Relaxed surfaces of Pd5Al2Si (Pbam)

Miller indices refer to the conventional cell with roughly a = 5.3 Å, b = 10.2 Å, c = 4.0 Å. A slab's termination, or an adsorbate's site, needn't be the most stable one. Unless it was free, the lattice is the bulk crystal's, which may come from another functional.

A (100) slab (8 Al, 20 Pd and 4 Si atoms), relaxed in LDA:
32
Lattice="4.0029 0 0 0 10.2226 0 0 0 24.1941" pbc="T T F"
Pd 2.001 6.247 7.369
Al 2.001 8.8 7.544
Pd 0 2.84 7.572
Si 0 5.136 8.09
Al 2.001 1.574 8.302
Pd 0 0.069 8.387
Pd 0 7.587 8.569
Pd 2.001 4.057 9.021
Al 2.001 6.566 9.924
Pd 2.001 9.122 9.994
Pd 0 2.24 10.2
Pd 0 5.041 10.73
Si 0 10.193 10.859
Pd 0 7.807 11.313
Al 2.001 3.507 11.439
Pd 2.001 0.993 11.792
Pd 2.001 6.105 12.402
Al 2.001 8.619 12.755
Pd 0 2.695 12.881
Si 0 5.081 13.335
Pd 0 10.152 13.464
Pd 0 7.352 13.994
Pd 2.001 4.011 14.2
Al 2.001 1.455 14.271
Pd 2.001 9.168 15.174
Pd 0 2.476 15.625
Pd 0 5.18 15.807
Al 2.001 6.686 15.892
Si 0 0.025 16.104
Pd 0 7.951 16.623
Al 2.001 3.689 16.65
Pd 2.001 1.136 16.825

A (201) slab (20 Al, 50 Pd and 10 Si atoms), relaxed in LDA:
80
Lattice="9.6241 0 0 0 10.2226 0 0 0 24.1368" pbc="T T F"
Al 3.524 6.693 7.16
Al 8.336 8.641 7.16
Pd 5.948 7.397 7.259
Pd 1.136 7.937 7.259
Pd 8.537 6.111 7.451
Pd 3.725 9.223 7.451
Si 1.58 0.026 7.67
Si 6.392 5.085 7.67
Pd 1.603 5.197 7.855
Pd 6.415 10.137 7.855
Pd 8.982 1.016 7.974
Al 4.288 1.516 7.975
Pd 1.783 2.371 7.992
Pd 6.595 2.74 7.992
Al 9.1 3.595 7.975
Pd 4.17 4.095 7.974
Al 0.273 6.635 9.403
Al 5.085 8.699 9.403
Pd 2.679 7.447 9.456
Pd 7.491 7.887 9.456
Pd 5.193 6.134 9.588
Pd 0.381 9.2 9.588
Si 7.807 0.021 9.855
Si 2.995 5.09 9.855
Pd 7.815 5.127 9.944
Pd 3.003 10.207 9.944
Pd 5.573 1.071 10.211
Al 0.867 1.488 10.21
Al 5.679 3.623 10.21
Pd 0.761 4.04 10.211
Pd 8.048 2.361 10.261
Pd 3.236 2.75 10.261
Pd 9.005 7.447 11.638
Pd 4.193 7.887 11.638
Al 6.564 6.619 11.654
Al 1.752 8.715 11.654
Pd 1.859 6.132 11.758
Pd 6.671 9.202 11.758
Si 4.447 0 12.068
Pd 9.259 0 12.068
Pd 4.447 5.111 12.068
Si 9.259 5.111 12.068
Pd 2.222 1.021 12.379
Pd 7.034 4.09 12.379
Al 7.141 1.508 12.483
Pd 4.701 2.336 12.498
Pd 9.513 2.776 12.498
Al 2.329 3.604 12.483
Pd 8.132 6.183 13.926
Al 3.214 6.599 13.927
Pd 5.657 7.473 13.876
Pd 0.845 7.861 13.876
Al 8.026 8.735 13.927
Pd 3.32 9.151 13.926
Pd 5.89 0.016 14.193
Pd 1.078 5.096 14.193
Si 5.898 5.132 14.282
Si 1.086 10.201 14.282
Pd 8.512 1.022 14.549
Pd 3.7 4.089 14.549
Al 3.808 1.524 14.734
Pd 1.402 2.336 14.681
Pd 6.214 2.775 14.681
Al 8.62 3.587 14.734
Pd 2.298 7.482 16.144
Pd 7.11 7.851 16.144
Pd 4.723 6.127 16.163
Al 9.417 6.628 16.162
Al 4.605 8.706 16.162
Pd 9.535 9.206 16.163
Pd 2.478 0.085 16.282
Pd 7.29 5.026 16.282
Si 2.501 5.137 16.467
Si 7.313 10.197 16.467
Pd 5.168 1 16.686
Pd 0.356 4.111 16.686
Pd 7.757 2.286 16.878
Pd 2.945 2.826 16.878
Al 0.557 1.582 16.977
Al 5.369 3.53 16.977

A (041) slab (20 Al, 50 Pd and 10 Si atoms), relaxed in LDA:
80
Lattice="5.3413 0 0 0 18.9968 0 0 0 23.3325" pbc="T T F"
Pd 0.972 1.6 7.247
Pd 1.698 11.099 7.247
Al 0.753 6.329 7.267
Si 2.545 8.851 7.302
Al 1.918 15.827 7.267
Si 0.126 18.35 7.302
Al 3.485 1.877 7.419
Pd 4.83 4.007 7.354
Pd 5.239 8.854 7.422
Al 4.527 11.376 7.419
Pd 3.182 13.505 7.354
Pd 2.773 18.352 7.422
Pd 2.149 4.196 7.535
Pd 0.522 13.694 7.535
Pd 3.561 6.638 7.574
Pd 4.451 16.136 7.574
Pd 4.775 0.601 9.307
Al 0.773 3.015 9.286
Pd 1.676 7.727 9.325
Pd 3.237 10.099 9.307
Al 1.898 12.514 9.286
Pd 0.995 17.225 9.325
Si 2.617 5.468 9.469
Si 0.053 14.967 9.469
Pd 5.21 5.527 9.635
Pd 2.802 15.026 9.635
Pd 2.118 0.867 9.728
Pd 3.611 3.224 9.744
Al 4.514 7.989 9.665
Pd 0.553 10.365 9.728
Pd 4.401 12.723 9.744
Al 3.498 17.488 9.665
Pd 1.686 4.361 11.442
Pd 3.229 6.712 11.438
Al 1.892 9.15 11.434
Pd 0.984 13.859 11.442
Pd 4.783 16.21 11.438
Al 0.778 18.648 11.434
Pd 0 2.127 11.666
Si 2.671 2.127 11.666
Si 0 11.625 11.666
Pd 2.671 11.625 11.666
Al 4.563 4.603 11.899
Pd 0.558 7.041 11.894
Pd 4.357 9.392 11.89
Al 3.449 14.101 11.899
Pd 2.112 16.539 11.894
Pd 3.655 18.89 11.89
Pd 1.73 1.03 13.589
Pd 3.223 3.387 13.604
Pd 0.94 10.528 13.589
Pd 4.789 12.886 13.604
Al 1.843 5.763 13.668
Pd 2.539 8.225 13.697
Al 0.827 15.262 13.668
Pd 0.131 17.723 13.697
Si 5.288 8.284 13.863
Si 2.724 17.783 13.863
Al 4.568 1.239 14.047
Pd 0.567 3.653 14.025
Pd 4.347 6.026 14.007
Al 3.444 10.737 14.047
Pd 2.104 13.152 14.025
Pd 3.665 15.524 14.007
Pd 3.192 0.058 15.798
Pd 0.89 7.115 15.758
Pd 4.82 9.557 15.798
Pd 1.78 16.613 15.758
Al 1.856 2.377 15.914
Pd 2.568 4.899 15.91
Al 0.814 11.875 15.914
Pd 0.103 14.397 15.91
Pd 0.512 0.247 15.979
Si 5.216 4.901 16.03
Pd 2.159 9.746 15.979
Si 2.796 14.4 16.03
Pd 4.369 2.654 16.085
Al 3.423 7.424 16.065
Pd 3.643 12.152 16.085
Al 4.588 16.922 16.065

A (110) slab (12 Al, 30 Pd and 6 Si atoms), relaxed in LDA with the first 18 atoms held:
48
Lattice="4.0029 0 0 0 11.5339 0 0 0 28.0316" pbc="T T F"
Al 2.001 7.249 11.424
Pd 0 0.252 11.874
Pd 2.001 2.367 12.053
Si 0 3.71 12.424
Si 0 9.477 12.424
Pd 2.001 5.054 12.795
Pd 0 7.169 12.974
Al 2.001 0.171 13.425
Pd 2.001 9.014 13.739
Pd 0 1.94 14.005
Al 2.001 3.259 14.825
Pd 0 4.947 14.791
Al 2.001 6.635 14.758
Pd 0 10.714 14.791
Pd 0 7.954 15.577
Pd 2.001 0.88 15.843
Al 2.001 9.723 16.158
Pd 0 2.725 16.608
Pd 0 9.243 7.248
Pd 2.001 11.454 7.516
Si 0 1.309 7.745
Si 0 7.005 7.802
Pd 2.001 2.58 8.082
Pd 0 4.7 8.264
Al 2.001 9.214 8.67
Pd 2.001 6.583 8.99
Pd 0 10.941 9.32
Al 2.001 4.218 9.87
Al 2.001 0.844 9.995
Pd 0 2.551 10.11
Pd 0 8.215 10.18
Pd 0 5.466 10.874
Pd 2.001 9.977 11.106
Pd 2.001 4.848 16.808
Si 0 0.358 17.112
Si 0 6.169 17.194
Pd 2.001 7.557 17.484
Pd 0 9.55 17.768
Al 2.001 2.619 18.076
Pd 2.001 11.316 18.384
Pd 0 4.421 18.857
Pd 0 1.533 19.333
Pd 0 7.274 19.41
Al 2.001 5.699 19.631
Al 2.001 8.984 19.636
Pd 2.001 3.172 20.349
Pd 0 10.5 20.27
Al 2.001 0.631 20.696

A (120) slab (12 Al, 30 Pd and 6 Si atoms), relaxed in LDA with the first 16 atoms held:
48
Lattice="4.0029 0 0 0 14.7858 0 0 0 24.9847" pbc="T T F"
Pd 2.001 0.113 10.833
Pd 0 6.114 10.912
Si 0 13.507 10.912
Pd 2.001 12.115 10.99
Pd 2.001 8.061 11.364
Pd 0 10.054 11.498
Al 2.001 2.239 12.186
Pd 0 3.75 12.54
Al 2.001 5.612 12.523
Pd 0 0.65 12.758
Si 0 8.043 12.758
Al 2.001 10.474 12.993
Pd 0 12.336 12.976
Al 2.001 13.848 13.33
Pd 0 6.032 14.018
Pd 2.001 8.026 14.152
Si 0 9.711 7.303
Pd 2.001 11.026 7.324
Pd 2.001 8.324 7.44
Pd 0 2.463 7.59
Pd 2.001 4.378 7.75
Pd 0 6.28 7.751
Al 2.001 13.25 8.436
Al 2.001 1.589 8.66
Pd 0 14.67 8.842
Si 0 4.289 9.061
Pd 0 11.777 9.061
Al 2.001 6.585 9.217
Pd 0 8.442 9.357
Al 2.001 10.002 9.588
Pd 0 2.177 10.347
Pd 2.001 4.175 10.519
Pd 2.001 3.999 14.44
Si 0 2.588 14.597
Pd 0 9.925 14.596
Pd 2.001 1.2 14.68
Pd 2.001 11.932 14.932
Pd 0 13.965 15.239
Al 2.001 6.046 16.033
Pd 0 7.567 16.187
Pd 0 4.37 16.335
Si 0 11.867 16.334
Al 2.001 9.212 16.433
Pd 0 1.493 16.698
Al 2.001 14.481 16.773
Al 2.001 2.965 16.977
Pd 0 9.991 17.611
Pd 2.001 12.083 17.614

A (031) slab (16 Al, 40 Pd and 8 Si atoms), relaxed in LDA:
64
Lattice="5.3413 0 0 0 15.7707 0 0 0 24.4043" pbc="T T F"
Pd 0.512 1.537 7.333
Pd 1.712 14.772 7.335
Al 4.54 15.186 7.538
Si 2.678 12.654 7.634
Pd 5.215 12.656 7.765
Al 0.774 10.188 7.915
Pd 3.57 10.481 8.182
Pd 4.841 7.905 8.295
Pd 0.98 5.528 8.506
Pd 2.156 8.105 8.455
Al 3.49 5.818 8.645
Si 0.157 3.312 8.843
Pd 2.784 3.354 9
Al 1.989 0.826 9.055
Pd 4.38 1.138 9.549
Pd 3.249 14.208 9.503
Pd 1.697 11.86 9.766
Pd 0.567 14.535 9.851
Al 4.534 12.163 10.102
Si 2.612 9.632 10.215
Al 0.766 7.177 10.347
Pd 5.223 9.719 10.356
Pd 4.737 4.779 10.659
Pd 3.615 7.448 10.77
Pd 0.971 2.49 11.049
Pd 2.073 5.128 11.107
Al 3.432 2.764 11.389
Si 0.044 0.293 11.571
Pd 2.665 0.294 11.605
Al 1.906 13.548 11.692
Pd 3.23 11.133 12.002
Pd 4.365 13.876 12.109
Pd 1.694 8.786 12.296
Pd 0.559 11.529 12.402
Al 4.577 9.115 12.712
Si 2.715 6.599 12.833
Pd 5.336 6.597 12.8
Al 0.761 4.128 13.015
Pd 4.744 1.763 13.297
Pd 3.642 4.401 13.355
Pd 0.944 15.214 13.634
Pd 2.066 2.112 13.745
Pd 2.553 12.943 14.048
Al 3.437 15.485 14.057
Si 5.283 13.03 14.189
Al 1.863 10.499 14.302
Pd 3.238 8.127 14.554
Pd 4.368 10.802 14.638
Pd 1.709 5.753 14.856
Pd 0.578 8.454 14.901
Al 4.66 6.065 15.349
Pd 0.113 3.537 15.405
Si 2.827 3.579 15.561
Al 0.819 1.073 15.759
Pd 3.651 1.364 15.898
Pd 4.827 14.557 15.949
Pd 2.17 14.758 16.11
Pd 0.899 12.181 16.223
Al 3.445 12.474 16.49
Pd 2.544 10.006 16.639
Si 0.007 10.008 16.77
Al 1.869 7.476 16.867
Pd 3.183 5.354 17.072
Pd 4.382 7.89 17.069

A (121) slab (16 Al, 40 Pd and 8 Si atoms), relaxed in LDA with the first 24 atoms held:
64
Lattice="6.6748 0 0 -1.8736 12.0642 0 0 0 25.137" pbc="T T F"
Pd 3.835 2.34 10.879
Pd 5.946 4.346 11.051
Si 1.874 0.929 11.211
Pd 1.698 5.795 11.154
Pd 4.274 6.961 11.211
Pd 0.176 8.128 11.269
Pd 2.602 9.576 11.372
Pd 4.713 11.582 11.544
Pd 1.408 3.064 12.138
Al 3.676 4.591 12.148
Al 5.813 1.97 12.396
Pd 4.011 0.079 12.569
Si -0.264 6.111 12.569
Al 0.335 10.251 12.741
Al 2.472 7.631 12.989
Pd 4.739 9.157 12.999
Pd 1.434 0.639 13.593
Pd 3.545 2.645 13.765
Pd 5.972 4.094 13.868
Pd 1.874 5.26 13.926
Si 4.274 11.292 13.926
Pd 4.45 6.427 13.984
Pd 0.202 7.875 14.086
Pd 2.313 9.881 14.258
Pd 2.093 3.415 7.429
Al 0.274 1.639 7.492
Pd 4.67 0.543 7.65
Al 0.66 10.968 7.705
Pd -0.51 3.943 8.233
Pd 1.541 5.989 8.345
Si 4.148 2.715 8.4
Pd 4.023 7.505 8.511
Pd 0.043 8.659 8.552
Pd 2.644 9.913 8.603
Pd -1.659 11.337 8.589
Pd 2.302 1.102 8.856
Al -0.681 6.274 9.262
Pd 3.795 4.829 9.413
Al 1.493 3.749 9.704
Si 2.022 7.849 9.702
Pd -0.198 1.759 9.997
Al 2.741 11.955 10.014
Al 4.831 9.306 10.097
Pd 0.409 10.808 10.319
Pd 5.741 1.388 14.848
Al 1.291 2.913 14.905
Al 3.418 0.262 15.116
Pd -0.347 10.419 15.098
Si 4.087 4.405 15.373
Al 4.595 8.492 15.581
Pd 2.366 7.425 15.674
Al 0.117 5.938 15.808
Pd 3.929 10.951 16.355
Pd 1.195 0.801 16.538
Pd 3.55 2.372 16.568
Pd -0.522 3.578 16.648
Pd 2.119 4.788 16.653
Si 1.964 9.53 16.681
Pd 4.581 6.222 16.764
Pd -0.011 8.242 16.864
Al 5.526 1.176 17.41
Pd 1.599 11.724 17.502
Al -0.609 10.524 17.577
Si 1.491 2.81 17.704
